Relaxed point defects in Ga2Ge3Zn3N8 (P-4)

Each is one defect in a periodic cell, named by the atoms that it adds and removes. Nearby atoms may have rearranged, and its site needn't be the most stable one. Unless it was free, the lattice is the bulk crystal's, which may come from another functional.

One interstitial Ge atom (Ga10Ge16N40Zn15, charge +1, atomic moments summing to 0.7 μB), loosely relaxed in r2SCAN:
81
Lattice="0 4.5346 8.8111 9.0693 -4.5346 0 4.5346 9.0693 0" pbc="T T T"
Ga 9.069 -0.038 0.006
N 5.818 1.008 0.937
N 3.268 3.571 0.93
N 10.279 5.599 1.048
N 7.849 7.943 1.044
N 7.847 -1.106 1.085
N 1.143 1.048 1.054
N 10.259 1.072 1.087
N 12.371 3.448 1.06
N 7.853 3.471 1.076
N 5.736 5.616 1.076
Ge 4.138 1.886 1.561
Ge 2.284 0.008 2.149
Zn 9.07 6.781 2.138
Zn 9.053 -2.295 2.174
Ge 6.794 -0.021 2.174
Zn 9.066 2.278 2.17
Ge 11.329 4.529 2.168
Ge 2.272 4.555 2.18
Ge 6.817 4.568 2.181
Zn 4.523 6.818 2.158
N 5.657 8.038 3.249
N 5.664 -1.043 3.267
N 7.919 1.001 3.254
N 1.142 3.519 3.261
N 10.196 3.532 3.272
N 12.456 5.527 3.273
N 3.386 5.573 3.284
N 7.951 5.576 3.275
N 5.816 3.704 3.483
N 3.18 0.749 3.656
Zn 4.545 2.249 3.77
Ge 9.058 -0.004 4.353
Zn 6.966 2.27 4.418
Zn 11.31 2.291 4.374
Ge 9.08 4.558 4.37
Ge 4.562 4.719 4.436
Zn 6.8 6.816 4.358
Zn 11.348 6.772 4.362
Ge 4.524 9.042 4.355
Zn 2.087 2.263 4.453
Ge 9.051 8.843 4.484
N 8.041 -1.136 5.441
N 5.509 1.131 5.41
N 10.058 1.141 5.441
N 3.577 3.37 5.402
N 8.093 3.426 5.499
N 10.105 5.667 5.474
N 5.576 5.76 5.549
N 3.508 7.926 5.467
N 5.467 10.177 5.519
N 8.04 7.797 5.59
Zn 2.225 4.508 6.515
Zn 6.802 -0.017 6.566
Ge 4.527 2.234 6.593
Ge 9.068 2.262 6.57
Zn 6.808 4.541 6.585
Zn 11.335 4.52 6.578
Ge 9.1 6.716 6.635
Ge 4.515 6.85 6.598
Zn 6.778 9.045 6.557
Ge 4.477 11.342 6.57
N 5.614 3.292 7.649
N 3.419 5.715 7.596
N 7.976 1.202 7.656
N 10.127 3.315 7.675
N 8.015 5.695 7.725
N 5.593 7.871 7.721
N 10.144 7.857 7.683
N 3.419 10.302 7.677
N 7.971 10.257 7.665
N 5.592 12.384 7.656
Ga 4.479 4.466 8.695
Ga 2.196 6.739 8.725
Ga 4.544 9.143 8.747
Ga 6.804 2.253 8.775
Ga 6.848 6.824 8.751
Ga 11.313 6.796 8.797
Ga 13.567 9.046 8.765
Ga 9.067 9.064 8.775
Ga 6.775 11.321 8.762

N in place of one Zn atom (Ga10Ge15N41Zn14, charge +1), loosely relaxed in r2SCAN:
80
Lattice="0 4.5346 8.8111 9.0693 -4.5346 0 4.5346 9.0693 0" pbc="T T T"
Ga 9.065 -4.487 0.044
Ga 6.803 -2.251 0.012
Ga 4.543 0.007 0.001
Ga 9.07 0.002 0.022
Ga 2.278 2.282 0.011
Ga 6.799 2.254 0.029
Ga 11.32 2.263 0.031
Ga 4.543 4.524 0.027
Ga 9.075 4.534 0.013
Ga 6.816 6.8 0.02
N 3.332 -1.073 1.094
N 7.853 -1.07 1.112
N 1.216 1.092 1.117
N 5.727 1.088 1.125
N 10.29 1.07 1.115
N 3.327 3.469 1.114
N 7.86 3.461 1.103
N 12.398 3.459 1.107
N 5.755 5.604 1.099
N 10.272 5.617 1.099
Zn 9.081 -2.246 2.221
Ge 2.285 0.01 2.2
Ge 6.798 0.008 2.221
Zn 9.061 2.258 2.217
Ge 6.802 4.525 2.224
Ge 11.301 4.524 2.193
Zn 4.521 6.75 2.184
Zn 9.069 6.813 2.217
Zn 4.491 2.275 2.269
Ge 2.262 4.507 2.253
N 5.682 -1.012 3.322
N 3.394 0.969 3.322
N 7.911 1.026 3.328
N 1.082 3.542 3.293
N 5.672 3.529 3.321
N 10.21 3.518 3.321
N 3.39 5.547 3.329
N 7.94 5.539 3.306
N 12.452 5.538 3.301
N 5.701 8.019 3.282
Ge 4.436 8.906 4.253
Ge 9.083 0.022 4.394
Zn 11.311 2.243 4.406
Zn 6.79 2.277 4.418
Ge 4.527 4.524 4.424
Ge 9.063 4.528 4.411
Zn 6.827 6.777 4.406
Zn 11.321 6.797 4.406
Ge 9.077 9.071 4.42
N 1.936 1.916 4.709
N 5.673 10.317 5.306
N 8.059 -1.144 5.488
N 5.544 1.144 5.515
N 10.071 1.15 5.522
N 8.055 3.398 5.512
N 5.562 5.695 5.494
N 10.085 5.669 5.503
N 3.536 7.939 5.519
N 8.073 7.908 5.501
N 3.578 3.47 5.59
Zn 6.785 0.025 6.622
Ge 4.539 2.294 6.598
Ge 9.064 2.28 6.616
Zn 2.285 4.549 6.584
Zn 6.795 4.537 6.609
Zn 11.322 4.532 6.606
Ge 4.555 6.783 6.607
Ge 9.08 6.78 6.616
Zn 6.943 8.947 6.733
Ge 4.443 11.495 6.733
N 7.993 1.213 7.726
N 5.622 3.326 7.733
N 10.149 3.332 7.725
N 7.991 5.745 7.729
N 3.468 5.771 7.728
N 5.613 7.877 7.706
N 10.155 7.853 7.719
N 3.48 10.272 7.703
N 7.993 10.289 7.714
N 5.631 12.431 7.749

N in place of one Zn atom (Ga10Ge15N41Zn14, charge +3), loosely relaxed in r2SCAN:
80
Lattice="0 4.5346 8.8111 9.0693 -4.5346 0 4.5346 9.0693 0" pbc="T T T"
Ga 6.784 -2.259 0.012
Ga 4.542 0.04 0.016
Ga 9.073 -0.019 0.013
Ga 11.362 2.217 0.008
Ga 6.808 2.274 0.018
Ga 9.065 4.518 0.037
Ga 6.807 6.818 0.056
N 7.851 -1.068 1.14
N 1.161 1.114 1.055
N 3.377 3.419 1.063
N 7.876 3.429 1.137
N 12.389 3.443 1.112
N 5.756 5.599 1.128
N 10.259 5.628 1.12
N 3.319 -0.991 1.162
N 10.323 0.973 1.167
N 5.722 1.107 1.159
Zn 8.991 -2.316 2.154
Ge 6.789 0.014 2.24
Zn 9.108 2.235 2.229
Zn 4.534 2.304 2.241
Ge 2.385 4.445 2.22
Ge 6.815 4.512 2.234
Ge 11.301 4.522 2.2
Zn 4.507 6.748 2.202
Zn 9.045 6.818 2.237
Ge 6.678 9.095 2.165
N 5.576 -0.912 3.339
N 8.011 0.929 3.335
N 5.691 3.489 3.343
N 10.218 3.516 3.331
N 7.928 5.539 3.322
N 12.424 5.572 3.308
N 5.662 8.039 3.289
N 3.388 5.496 3.355
N 2.991 1.294 3.511
N 1.352 3.131 3.505
N 2.014 2.067 4.214
Ge 4.502 9.05 4.309
Zn 6.837 2.241 4.429
Ge 4.554 4.498 4.441
Ge 9.064 4.53 4.415
Zn 2.274 6.805 4.408
Zn 6.809 6.785 4.401
Zn 11.265 6.822 4.413
Ge 9.07 -0.034 4.514
Ge 9.033 9.104 4.532
N 5.766 10.413 5.211
N 8.027 -1.165 5.523
N 10.105 1.13 5.515
N 5.532 1.175 5.54
N 3.516 3.404 5.545
N 8.059 3.384 5.505
N 5.555 5.671 5.5
N 10.062 5.683 5.509
N 8.027 7.925 5.53
N 3.576 7.978 5.497
Ge 9.064 2.273 6.606
Zn 2.3 4.538 6.609
Zn 6.809 4.53 6.614
Zn 11.338 4.546 6.584
Ge 4.57 6.813 6.591
Ge 9.059 6.779 6.634
Zn 6.853 9.102 6.624
Zn 11.304 9.062 6.65
Ge 4.578 11.412 6.605
Ge 4.519 2.3 6.654
N 7.971 1.218 7.706
N 10.152 3.333 7.697
N 5.606 3.354 7.749
N 7.99 5.729 7.747
N 3.484 5.766 7.698
N 10.145 7.827 7.747
N 5.651 7.891 7.678
N 3.541 10.265 7.656
N 5.638 12.415 7.735
N 7.989 10.296 7.758
Ga 2.275 6.808 8.765
Ga 4.587 9.067 8.797
Ga 13.556 9.065 8.79

N in place of one Zn atom (Ga10Ge15N41Zn14, charge -1), loosely relaxed in r2SCAN:
80
Lattice="0 4.5346 8.8111 9.0693 -4.5346 0 4.5346 9.0693 0" pbc="T T T"
Ga 9.071 -4.494 0.019
Ga 6.798 -2.241 -0.001
Ga 9.078 0.002 0.02
Ga 2.278 2.279 0.008
Ga 6.814 2.25 0.011
Ga 11.333 2.264 0.023
Ga 4.536 4.548 0.003
Ga 9.106 4.54 0.034
N 3.308 -1.072 1.073
N 7.858 -1.064 1.104
N 1.209 1.093 1.102
N 5.745 1.086 1.089
N 10.29 1.079 1.107
N 3.322 3.489 1.094
N 7.866 3.463 1.095
N 12.4 3.469 1.099
N 5.749 5.614 1.089
N 10.289 5.624 1.104
Zn 9.104 -2.237 2.244
Ge 2.296 0.04 2.213
Ge 6.794 0.015 2.211
Zn 4.5 2.288 2.235
Zn 9.064 2.255 2.207
Ge 6.806 4.538 2.206
Ge 11.323 4.537 2.196
Zn 4.538 6.79 2.2
Zn 9.067 6.834 2.194
Ge 2.248 4.505 2.259
N 3.452 0.988 3.232
N 5.683 -1.007 3.31
N 7.895 1.05 3.312
N 5.679 3.548 3.301
N 10.21 3.519 3.303
N 1.093 3.556 3.306
N 12.438 5.547 3.285
N 3.403 5.557 3.304
N 7.943 5.551 3.293
N 5.689 8.063 3.293
Ge 4.469 9.008 4.32
Ge 4.499 0.034 4.377
Ge 9.074 0.023 4.372
Zn 6.767 2.277 4.415
Ge 4.534 4.54 4.418
Ge 9.068 4.531 4.394
Zn 2.258 6.778 4.395
Zn 6.825 6.815 4.394
Zn 11.328 6.814 4.387
N 5.378 10.336 5.433
N 7.991 -1.062 5.484
N 5.5 1.161 5.499
N 10.061 1.16 5.504
N 8.053 3.405 5.499
N 3.567 3.49 5.531
N 10.113 5.645 5.49
N 5.58 5.718 5.486
N 3.519 7.915 5.502
N 8.135 7.86 5.483
N 6.615 10.336 5.516
Zn 2.274 4.523 6.546
Zn 6.751 0.063 6.596
Ge 4.474 2.304 6.567
Ge 9.064 2.282 6.603
Zn 6.787 4.538 6.601
Zn 11.342 4.521 6.602
Ge 4.55 6.796 6.597
Ge 9.124 6.767 6.602
Ge 4.428 11.49 6.644
Zn 7.047 8.879 6.768
N 7.989 1.227 7.716
N 5.607 3.324 7.711
N 10.146 3.331 7.717
N 8.014 5.742 7.71
N 3.462 5.768 7.714
N 5.625 7.877 7.703
N 10.163 7.858 7.72
N 3.458 10.297 7.702
N 5.599 12.43 7.717
N 8.045 10.281 7.777
Ga 4.533 4.539 8.804
Ga 6.798 11.341 8.798

N in place of one Zn atom (Ga10Ge15N41Zn14, charge -3), loosely relaxed in r2SCAN:
80
Lattice="0 4.5346 8.8111 9.0693 -4.5346 0 4.5346 9.0693 0" pbc="T T T"
Ga 0.032 0.013 0.003
Ga 2.207 2.258 0.034
Ga 9.092 4.521 0
Ga 6.86 -2.284 0.105
Ga 9.107 0.018 0.079
N 1.294 0.958 1.021
N 5.638 1.141 1.06
N 10.307 1.144 1.11
N 3.299 3.486 1.074
N 7.845 3.468 1.087
N 12.414 3.455 1.069
N 5.755 5.609 1.056
N 10.29 5.563 1.124
N 7.887 7.94 1.099
N 7.792 -0.927 1.158
N 8.946 -1.198 2.158
Ge 2.27 -0.008 2.185
Ge 6.671 0.116 2.209
Zn 9.035 2.247 2.221
Zn 4.467 2.321 2.214
Ge 2.221 4.511 2.242
Ge 6.783 4.54 2.197
Ge 11.353 4.476 2.234
Zn 4.576 6.832 2.179
Zn 9.083 6.769 2.204
N 3.47 5.626 3.248
N 5.652 -1.011 3.306
N 3.424 0.977 3.307
N 7.809 1.091 3.293
N 5.655 3.543 3.309
N 10.161 3.486 3.306
N 7.915 5.534 3.309
N 5.715 8.047 3.315
N 12.393 5.421 3.359
N 1.653 3.782 3.79
Ge 8.957 -0.336 3.925
Zn 11.351 6.746 4.325
Zn 11.288 2.191 4.419
Zn 6.787 2.305 4.439
Ge 9.054 4.509 4.407
Ge 4.495 4.565 4.397
Zn 6.8 6.792 4.418
Ge 4.515 9.047 4.368
Ge 9.078 9.057 4.426
Zn 2.337 2.168 4.468
N 8.044 -1.181 5.412
N 5.564 1.126 5.52
N 9.978 1.168 5.472
N 8.021 3.43 5.536
N 5.55 5.675 5.518
N 10.058 5.667 5.492
N 3.519 7.9 5.5
N 8.064 7.918 5.515
N 5.544 10.159 5.495
N 3.612 3.382 5.569
Zn 2.175 4.553 6.458
Ge 4.526 11.337 6.529
Zn 6.887 -0.006 6.556
Ge 4.603 2.27 6.647
Ge 9.071 2.262 6.593
Zn 11.325 4.505 6.585
Zn 6.798 4.554 6.644
Ge 4.51 6.791 6.604
Ge 9.08 6.792 6.609
Zn 6.804 9.063 6.609
N 7.988 1.221 7.743
N 10.114 3.353 7.745
N 3.422 5.74 7.686
N 8.001 5.767 7.743
N 5.598 7.865 7.705
N 10.17 7.867 7.688
N 3.452 10.283 7.672
N 8.021 10.268 7.712
N 5.599 12.368 7.659
N 5.664 3.316 7.792
Ga 4.479 4.536 8.783
Ga 6.782 6.818 8.805
Ga 11.363 6.813 8.798
Ga 4.507 9.079 8.793
Ga 6.802 11.347 8.768

N in place of one Zn atom (Ga10Ge15N41Zn14, charge +2, atomic moments summing to 0.8 μB), loosely relaxed in r2SCAN:
80
Lattice="0 4.5346 8.8111 9.0693 -4.5346 0 4.5346 9.0693 0" pbc="T T T"
Ga 6.792 -2.264 0.016
Ga 4.542 0.042 0.023
Ga 9.073 -0.021 0.014
Ga 11.358 2.212 0.007
Ga 6.806 2.278 0.018
Ga 9.065 4.523 0.027
Ga 6.81 6.821 0.053
N 1.157 1.098 1.047
N 7.847 -1.07 1.135
N 3.369 3.421 1.076
N 7.877 3.433 1.133
N 12.381 3.437 1.103
N 5.759 5.598 1.124
N 10.257 5.624 1.118
N 3.316 -0.992 1.16
N 10.322 0.968 1.169
N 5.723 1.115 1.165
Zn 9.005 -2.309 2.168
Ge 6.792 0.014 2.24
Zn 9.105 2.231 2.227
Ge 2.365 4.43 2.245
Ge 6.817 4.516 2.233
Ge 11.301 4.517 2.198
Zn 4.507 6.752 2.205
Zn 9.048 6.825 2.235
Ge 6.683 9.104 2.183
Zn 4.522 2.302 2.263
N 5.57 -0.9 3.341
N 8.016 0.923 3.337
N 5.698 3.497 3.346
N 10.213 3.509 3.328
N 7.932 5.543 3.32
N 12.408 5.563 3.3
N 5.648 8.034 3.282
N 3.395 5.492 3.352
N 3.004 1.263 3.495
N 1.303 3.137 3.467
N 2.023 2.073 4.248
Ge 4.501 9.059 4.312
Zn 6.844 2.236 4.426
Ge 9.066 4.528 4.413
Zn 2.278 6.798 4.41
Zn 6.809 6.801 4.396
Zn 11.265 6.828 4.403
Ge 9.099 -0.063 4.491
Ge 4.568 4.514 4.451
Ge 9.007 9.14 4.515
N 5.716 10.377 5.206
N 8.034 -1.17 5.518
N 10.105 1.12 5.513
N 5.536 1.175 5.541
N 8.063 3.383 5.507
N 5.575 5.691 5.506
N 10.061 5.686 5.506
N 8.028 7.939 5.526
N 3.569 7.972 5.495
N 3.562 3.442 5.575
Ge 9.067 2.261 6.604
Zn 2.305 4.539 6.617
Zn 6.812 4.533 6.619
Zn 11.335 4.542 6.582
Ge 4.57 6.819 6.594
Ge 9.056 6.791 6.625
Zn 6.838 9.116 6.615
Zn 11.309 9.058 6.637
Ge 4.585 11.388 6.589
Ge 4.533 2.309 6.655
N 7.973 1.212 7.707
N 10.149 3.328 7.698
N 7.994 5.736 7.747
N 3.488 5.775 7.709
N 10.145 7.825 7.744
N 5.649 7.897 7.684
N 3.536 10.259 7.657
N 5.636 12.403 7.724
N 5.617 3.356 7.762
N 7.993 10.301 7.752
Ga 2.27 6.804 8.778
Ga 4.578 9.066 8.807
Ga 13.563 9.056 8.789

N in place of one Zn atom (Ga10Ge15N41Zn14, charge -2, atomic moments summing to 0.7 μB), loosely relaxed in r2SCAN:
80
Lattice="0 4.5346 8.8111 9.0693 -4.5346 0 4.5346 9.0693 0" pbc="T T T"
Ga 9.07 -4.503 0.003
Ga 9.08 -0.002 0.027
Ga 6.817 2.246 0.009
Ga 2.277 2.279 0.009
Ga 11.35 2.265 0.012
Ga 9.116 4.525 0.044
N 3.295 -1.077 1.066
N 7.852 -1.067 1.103
N 1.205 1.09 1.095
N 5.742 1.083 1.084
N 10.294 1.088 1.099
N 3.32 3.495 1.094
N 7.869 3.451 1.103
N 12.405 3.469 1.097
N 5.749 5.615 1.094
N 10.295 5.615 1.114
Ge 2.291 0.039 2.215
Ge 6.784 0.01 2.211
Zn 9.064 2.247 2.213
Zn 4.501 2.292 2.234
Ge 6.81 4.537 2.203
Ge 11.333 4.534 2.204
Zn 4.55 6.809 2.21
Zn 9.064 6.836 2.187
Zn 9.106 -2.244 2.255
Ge 2.252 4.522 2.258
N 3.465 0.978 3.208
N 5.675 -1.01 3.309
N 7.882 1.05 3.313
N 10.21 3.511 3.303
N 1.083 3.584 3.285
N 5.68 3.555 3.302
N 7.948 5.548 3.292
N 12.434 5.548 3.282
N 3.41 5.571 3.3
N 5.687 8.073 3.302
Ge 4.475 0.031 4.385
Ge 9.06 0.014 4.376
Zn 6.753 2.274 4.423
Ge 9.073 4.527 4.396
Ge 4.546 4.562 4.42
Zn 2.263 6.783 4.405
Zn 6.836 6.833 4.393
Zn 11.329 6.816 4.384
Ge 4.504 9.067 4.358
N 5.34 10.417 5.341
N 7.967 -1.047 5.494
N 5.476 1.164 5.499
N 10.05 1.163 5.499
N 8.048 3.406 5.499
N 3.582 3.54 5.538
N 10.13 5.623 5.495
N 5.601 5.733 5.487
N 8.164 7.827 5.486
N 3.53 7.908 5.494
N 6.644 10.316 5.61
Zn 2.253 4.518 6.544
Zn 6.738 0.068 6.595
Ge 4.412 2.289 6.555
Ge 9.059 2.283 6.604
Zn 6.776 4.53 6.611
Zn 11.373 4.509 6.607
Ge 4.551 6.797 6.596
Ge 9.14 6.75 6.605
Ge 4.457 11.452 6.586
Zn 7.036 8.872 6.757
N 7.981 1.232 7.716
N 5.59 3.315 7.703
N 10.146 3.331 7.717
N 8.019 5.733 7.714
N 3.457 5.768 7.714
N 5.623 7.862 7.718
N 10.169 7.85 7.723
N 3.467 10.299 7.703
N 5.588 12.418 7.708
N 8.076 10.264 7.822
Ga 6.781 2.293 8.808
Ga 4.526 4.531 8.798
Ga 4.54 9.085 8.808
Ga 6.797 11.328 8.777

N in place of one Ga atom (Ga9Ge15N41Zn15, charge +2), loosely relaxed in r2SCAN:
80
Lattice="0 4.5346 8.8111 9.0693 -4.5346 0 4.5346 9.0693 0" pbc="T T T"
Ga 6.759 -2.23 0.001
Ga 6.824 2.232 0
Ga 9.055 4.532 0.007
Ga 6.763 6.767 0.014
Ga 4.484 0.022 0.062
Ga 9.101 -0.014 0.054
N 1.411 1.326 0.893
N 3.118 3.201 0.892
N 7.851 -1.065 1.093
N 5.735 1.073 1.101
N 10.297 1.082 1.094
N 7.851 3.442 1.101
N 12.429 3.51 1.085
N 5.694 5.543 1.099
N 10.254 5.631 1.097
N 7.825 7.985 1.105
Zn 9.079 -2.24 2.164
Ge 6.794 0.001 2.225
Ge 2.324 0.066 2.186
Zn 4.525 2.235 2.202
Zn 9.067 2.271 2.216
Ge 2.195 4.458 2.165
Ge 6.786 4.5 2.219
Ge 11.334 4.563 2.188
Zn 4.527 6.797 2.18
Zn 9.039 6.789 2.239
N 3.387 5.455 3.212
N 5.665 8.128 3.231
N 5.663 -1.011 3.321
N 3.4 1.035 3.34
N 7.927 1.013 3.322
N 1.121 3.491 3.318
N 5.649 3.49 3.323
N 10.221 3.537 3.292
N 7.889 5.518 3.348
N 12.488 5.58 3.261
Zn 11.337 2.234 4.326
Ge 9.056 -0.013 4.409
Zn 2.257 2.27 4.445
Ge 4.498 4.512 4.405
Ge 9.089 4.526 4.418
Zn 6.761 6.82 4.402
Zn 11.341 6.801 4.405
Ge 4.533 9.101 4.376
Ge 9.072 9.069 4.432
Zn 6.821 2.264 4.454
N 3.496 7.931 5.442
N 8.051 -1.139 5.518
N 10.11 1.125 5.479
N 5.527 1.162 5.529
N 10.111 5.643 5.532
N 5.453 5.683 5.541
N 8.056 7.902 5.503
N 5.535 10.199 5.515
N 3.484 3.427 5.551
N 8.137 3.388 5.584
Zn 6.789 0.008 6.611
Ge 9.138 2.2 6.633
Ge 4.499 2.277 6.628
Zn 2.228 4.545 6.642
Zn 6.791 4.54 6.602
Zn 11.372 4.514 6.618
Ge 9.087 6.79 6.609
Ge 4.46 6.865 6.613
Zn 6.805 9.052 6.601
Ge 4.527 11.332 6.608
N 7.982 1.246 7.723
N 5.55 3.384 7.723
N 8.035 5.695 7.716
N 5.608 7.819 7.71
N 10.144 7.863 7.722
N 3.456 10.267 7.723
N 7.968 10.272 7.726
N 5.6 12.39 7.73
N 10.41 3.108 7.924
N 3.194 5.957 7.919
Ga 9.08 0.041 8.759
N 2.265 6.803 8.799
Ga 11.356 6.828 8.809
Ga 4.512 9.017 8.759

N in place of one Ga atom (Ga9Ge15N41Zn15, charge -2), loosely relaxed in r2SCAN:
80
Lattice="0 4.5346 8.8111 9.0693 -4.5346 0 4.5346 9.0693 0" pbc="T T T"
Ga 9.077 -4.489 0.037
Ga 6.789 -2.274 0.018
Ga 11.313 2.224 0.023
Ga 6.807 2.273 0.002
Ga 9.054 4.526 0.014
Ga 6.808 6.845 0.011
Ga 4.549 0.012 0.08
N 3.645 3.136 0.671
N 3.331 -1.074 1.139
N 7.835 -1.1 1.127
N 1.17 1.046 1.122
N 10.247 1.035 1.106
N 5.795 1.063 1.129
N 12.357 3.443 1.099
N 7.848 3.457 1.122
N 5.757 5.639 1.107
N 10.254 5.603 1.117
Ge 2.236 4.337 2.132
Zn 9.109 -2.292 2.17
Ge 2.206 0.032 2.189
Ge 6.821 -0.023 2.236
Zn 4.508 2.202 2.203
Zn 9.076 2.234 2.22
Ge 6.779 4.53 2.219
Ge 11.322 4.52 2.22
Zn 4.496 6.8 2.225
Zn 9.053 6.793 2.237
N 5.67 -1.012 3.328
N 3.364 1.006 3.333
N 7.912 1.01 3.336
N 5.607 3.517 3.28
N 10.187 3.515 3.32
N 3.339 5.498 3.263
N 7.907 5.53 3.32
N 12.433 5.538 3.32
N 5.668 8.038 3.337
N 1.061 3.507 3.378
Zn 11.314 2.231 4.389
Zn 2.249 2.297 4.423
Zn 6.749 2.263 4.379
Ge 4.48 4.548 4.392
Ge 9.047 4.516 4.428
Zn 6.796 6.798 4.411
Zn 11.322 6.78 4.427
Ge 4.518 9.068 4.398
Ge 9.055 9.07 4.404
Ge 9.045 0.011 4.454
N 8.011 -1.136 5.533
N 5.507 1.156 5.513
N 10.044 1.168 5.537
N 7.978 3.375 5.452
N 5.526 5.664 5.484
N 10.067 5.661 5.504
N 3.522 7.908 5.472
N 8.074 7.915 5.49
N 5.522 10.219 5.506
N 3.482 3.452 5.561
Zn 6.861 9.112 6.544
Ge 4.517 2.303 6.618
Ge 9.016 2.308 6.641
Zn 6.789 4.536 6.593
Ge 9.057 6.772 6.608
Ge 4.582 6.86 6.593
Zn 11.296 9.066 6.631
Ge 4.518 11.356 6.609
Zn 11.328 4.409 6.697
Zn 2.237 4.665 6.717
N 5.746 7.897 7.634
N 7.938 1.192 7.718
N 5.594 3.344 7.737
N 9.966 3.415 7.653
N 7.95 5.756 7.71
N 10.117 7.838 7.73
N 3.462 10.277 7.711
N 7.995 10.299 7.728
N 5.6 12.408 7.721
N 3.529 5.847 7.841
N 3.228 7.218 8.317
Ga 4.663 9.126 8.703
Ga 9.033 4.503 8.804

N in place of one Ga atom (Ga9Ge15N41Zn15, charge -4), loosely relaxed in r2SCAN:
80
Lattice="0 4.5346 8.8111 9.0693 -4.5346 0 4.5346 9.0693 0" pbc="T T T"
Ga 7.119 -2.535 0.041
Ga 4.512 0.009 0.005
Ga 9.066 -0.013 0.007
Ga 11.365 2.24 0.009
Ga 6.809 2.258 0.006
Ga 9.135 4.49 0.012
Ga 4.562 4.558 0.001
N 1.09 1.361 0.998
N 3.294 -1.082 1.075
N 7.848 -1.033 1.133
N 10.259 1.044 1.121
N 5.727 1.11 1.123
N 7.888 3.421 1.115
N 3.378 3.516 1.143
N 5.788 5.567 1.11
N 10.333 5.551 1.109
N 12.316 3.264 1.203
Ge 2.113 0.022 2.039
Zn 9.094 6.78 2.123
Ge 6.791 0.023 2.22
Ge 11.386 4.428 2.186
Ge 6.829 4.498 2.228
Ge 2.273 4.557 2.247
Zn 4.535 6.766 2.174
Zn 9.035 -2.181 2.301
Zn 9.092 2.244 2.264
Zn 4.533 2.275 2.255
N 3.277 0.997 3.201
N 5.638 -1.015 3.267
N 7.958 5.549 3.272
N 12.463 5.516 3.295
N 5.666 8.034 3.262
N 7.917 1.007 3.367
N 5.718 3.496 3.355
N 10.213 3.518 3.352
N 1.16 3.557 3.374
N 3.408 5.52 3.371
Ge 8.954 9.048 4.312
Zn 2.283 2.257 4.436
Ge 4.552 4.496 4.441
Ge 9.075 4.527 4.427
Zn 6.784 6.763 4.353
Zn 11.335 6.804 4.351
Ge 4.544 9.042 4.368
Ge 9.076 0.02 4.48
Zn 11.302 2.245 4.457
Zn 6.873 2.242 4.616
N 5.413 1.074 5.391
N 8.083 -1.216 5.473
N 3.566 3.353 5.527
N 8.159 3.436 5.541
N 5.565 5.661 5.514
N 10.099 5.722 5.466
N 3.542 7.915 5.487
N 8.016 7.879 5.464
N 5.552 10.153 5.466
N 10.092 1.121 5.58
Zn 11.269 8.921 6.514
Ge 4.625 2.234 6.649
Zn 6.824 4.408 6.643
Zn 11.345 4.561 6.554
Ge 4.551 6.796 6.596
Ge 9.044 6.77 6.582
Zn 6.831 9.071 6.59
Ge 4.596 11.324 6.623
Zn 2.266 4.491 6.667
Ge 9.08 2.036 6.929
N 7.335 1.538 7.059
N 5.757 12.239 7.618
N 10.195 3.435 7.686
N 7.976 5.735 7.716
N 3.451 5.8 7.726
N 10.131 7.781 7.701
N 5.626 7.859 7.713
N 8.067 10.195 7.725
N 3.477 10.251 7.694
N 5.565 3.358 7.797
N 9.107 1.146 8.81
Ga 2.312 6.946 8.79
Ga 6.829 11.288 8.771

N in place of one Ga atom (Ga9Ge15N41Zn15, charge +1, atomic moments summing to 0.8 μB), loosely relaxed in r2SCAN:
80
Lattice="0 4.5346 8.8111 9.0693 -4.5346 0 4.5346 9.0693 0" pbc="T T T"
Ga 4.465 0.04 0.036
Ga 6.816 2.24 0.01
Ga 11.344 2.269 0.005
Ga 9.05 4.529 0.004
Ga 6.785 6.789 0
Ga 9.134 -0.053 0.067
Ga 4.534 4.533 0.05
N 1.351 1.235 0.787
N 3.306 -1.073 1.092
N 7.844 -1.084 1.081
N 5.723 1.074 1.097
N 10.306 1.067 1.114
N 7.849 3.453 1.112
N 12.409 3.486 1.09
N 5.761 5.62 1.127
N 10.249 5.624 1.096
N 3.413 3.493 1.177
Zn 9.113 -2.241 2.13
Ge 2.319 0.081 2.148
Ge 6.783 -0.007 2.205
Zn 4.554 2.297 2.228
Zn 9.071 2.262 2.209
Ge 2.311 4.52 2.214
Ge 6.803 4.534 2.237
Ge 11.331 4.556 2.189
Zn 4.542 6.812 2.208
Zn 9.04 6.798 2.229
N 12.496 5.58 3.245
N 5.681 8.149 3.233
N 5.663 -1.018 3.316
N 3.404 1.033 3.313
N 7.914 1.003 3.301
N 1.148 3.505 3.286
N 10.213 3.542 3.301
N 3.404 5.57 3.331
N 5.702 3.541 3.379
N 7.911 5.549 3.364
Ge 9.051 -0.039 4.368
Zn 2.263 2.272 4.412
Zn 6.821 2.26 4.443
Zn 11.324 2.272 4.386
Ge 9.084 4.531 4.427
Ge 4.523 4.555 4.432
Zn 6.754 6.832 4.42
Zn 11.331 6.781 4.396
Ge 4.534 9.104 4.374
Ge 9.058 9.063 4.414
N 8.047 -1.16 5.491
N 5.524 1.149 5.509
N 10.07 1.105 5.451
N 3.502 3.413 5.521
N 8.057 7.905 5.514
N 3.501 7.963 5.472
N 5.544 10.202 5.5
N 8.11 3.391 5.572
N 10.113 5.632 5.551
N 5.464 5.713 5.592
Ge 9.083 2.169 6.597
Ge 4.504 2.27 6.608
Zn 2.201 4.494 6.575
Zn 6.791 4.549 6.623
Ge 9.082 6.782 6.619
Zn 6.785 9.046 6.609
Zn 11.307 9.044 6.58
Ge 4.513 11.309 6.593
Zn 11.362 4.491 6.667
Ge 4.436 6.88 6.654
N 7.936 1.208 7.698
N 5.543 3.377 7.717
N 8.047 5.686 7.741
N 5.591 7.84 7.744
N 10.139 7.855 7.725
N 3.46 10.264 7.733
N 7.973 10.271 7.712
N 5.586 12.367 7.703
N 3.12 5.872 7.833
N 10.348 2.994 7.864
N 2.099 6.599 8.627
Ga 9.037 -0.007 8.735
Ga 6.75 2.29 8.799
